Relaxed point defects in Ba2YAlPo5 (Cmc21)

Each is one defect in a periodic cell, named by the atoms that it adds and removes. Nearby atoms may have rearranged, and its site needn't be the most stable one. Unless it was free, the lattice is the bulk crystal's, which may come from another functional.

One interstitial H atom (Al6Ba12HPo30Y6, charge +1), loosely relaxed in r2SCAN:
55
Lattice="-6.895 -10.4332 0 6.895 -10.4332 0 0 0 14.592" pbc="T T T"
Ba -0.038 -18.176 0.027
Ba -2.333 -7.74 0.009
Ba 2.272 -7.734 0.001
Po -0.032 -14.564 0.242
Po -2.317 -4.123 0.218
Po 2.257 -4.119 0.221
Y 2.293 -14.601 2.35
Po -2.33 -11.288 2.334
Po 2.278 -11.293 2.335
Y -0.031 -4.157 2.339
Po -0.031 -0.842 2.334
Y -2.348 -14.599 2.352
Po -4.62 -7.242 2.615
Po -0.025 -7.238 2.614
Po 4.545 -7.24 2.616
Al -4.642 -11.72 3.899
Al -0.027 -11.73 3.885
Al 4.579 -11.724 3.906
Po -0.027 -14.402 4.596
Po -2.306 -3.959 4.622
Po 2.247 -3.953 4.619
Ba -0.035 -18.335 5.181
Ba -2.324 -7.875 5.219
Ba 2.266 -7.869 5.232
Po -4.633 -10.429 6.241
Po -0.027 -10.435 6.235
Po 4.571 -10.432 6.249
Ba -2.347 -13.015 7.139
Ba 2.282 -13.032 7.149
Ba -0.019 -2.582 7.363
Po -2.302 -16.671 7.525
Po 2.254 -16.683 7.519
Po -0.029 -6.217 7.553
Y -0.018 -16.928 9.615
Po -2.318 -9.525 9.638
Po 2.263 -9.519 9.63
Y -2.344 -6.227 9.644
Y 2.29 -6.199 9.648
Po -0.025 -20.122 9.689
Po -0.115 -13.697 9.936
Po -4.461 -13.536 9.923
H 1.705 -13.484 9.936
Po 4.437 -13.547 9.92
Al -4.6 -9.115 11.23
Al 4.541 -9.112 11.227
Al -0.026 -9.024 11.186
Po -2.295 -16.869 11.895
Po 2.244 -16.872 11.899
Po -0.032 -6.361 11.907
Ba -0.021 -2.462 12.459
Ba -2.344 -12.818 12.705
Ba 2.28 -12.849 12.691
Po -0.023 -10.301 13.539
Po 4.586 -10.359 13.585
Po -4.665 -10.349 13.594

One interstitial H atom (Al6Ba12HPo30Y6, charge -1), loosely relaxed in r2SCAN:
55
Lattice="-6.895 -10.4332 0 6.895 -10.4332 0 0 0 14.592" pbc="T T T"
Ba -2.295 -7.834 0.036
Ba 2.289 -7.836 0.034
Po -0.001 -14.524 0.224
Po -2.298 -4.169 0.232
Po 2.298 -4.168 0.234
Y -2.29 -14.655 2.34
Y 2.291 -14.656 2.338
Po -2.306 -11.334 2.322
Po 2.309 -11.335 2.322
Po 0.002 -0.913 2.327
Y 0 -4.208 2.352
Po -4.657 -7.297 2.591
Po 4.647 -7.295 2.589
Po -0.006 -7.288 2.654
Al -4.598 -11.771 3.891
Al -0.001 -11.751 3.893
Al 4.596 -11.77 3.89
Po 0.001 -14.408 4.618
Po -2.318 -3.996 4.615
Po 2.318 -3.996 4.617
Ba 2.343 -7.879 5.248
Ba -0.005 -18.308 5.312
Ba -2.347 -7.881 5.251
Po -4.586 -10.472 6.225
Po 0.001 -10.452 6.224
Po 4.583 -10.473 6.226
Ba 0.001 -2.619 7.267
Ba -2.261 -13.085 7.358
Ba 2.265 -13.084 7.362
Po -0.001 -6.24 7.457
Po -2.255 -16.705 7.62
Po 2.246 -16.704 7.625
Po -0.003 -20.08 9.509
Po -2.298 -9.543 9.648
Y -2.262 -6.237 9.596
Y 2.257 -6.239 9.593
Po 2.299 -9.546 9.656
Po -4.622 -13.566 9.881
Po 4.628 -13.566 9.885
Po 0.004 -13.717 9.983
Y -0.009 -16.919 10.056
Al -0.003 -9.08 11.185
Al -4.687 -9.016 11.17
Al 4.687 -9.009 11.175
H 0.001 -18.165 11.72
Po -0.001 -6.429 11.915
Po -2.604 -16.812 11.972
Po 2.585 -16.818 11.97
Ba -2.315 -12.902 12.484
Ba 2.316 -12.895 12.484
Ba 0 -2.518 12.508
Po -4.651 -10.366 13.485
Po -0.007 -10.394 13.528
Po 4.645 -10.362 13.488
Ba -0.006 -18.088 14.388
